Relaxed structures from a DFT study of gaseous Ga(O)H; name: hydridooxogallium

They can include metastable forms and fragments. An ion may have rearranged or come apart. Learned potentials proposed many of the starting structures.

The neutral form of Ga(O)H (1 Ga, 1 H and 1 O atoms, singlet), relaxed in ωB97X-D3(BJ):
3
pbc="F F F"
Ga 0.032 -0.011 -0.021
O -1.313 0.424 0.804
H 1.282 -0.413 -0.783

The cation of Ga(O)H (1 Ga, 1 H and 1 O atoms, charge +1, doublet), relaxed in ωB97X-D3(BJ):
3
pbc="F F F"
Ga 0.066 -0.023 -0.04
O -1.368 0.45 0.852
H 1.302 -0.427 -0.812

The anion of Ga(O)H (1 Ga, 1 H and 1 O atoms, charge -1, doublet), relaxed in ωB97X-D3(BJ):
3
pbc="F F F"
Ga 0.141 0.502 -0.064
O -1.303 0.131 0.784
H 1.162 -0.632 -0.719
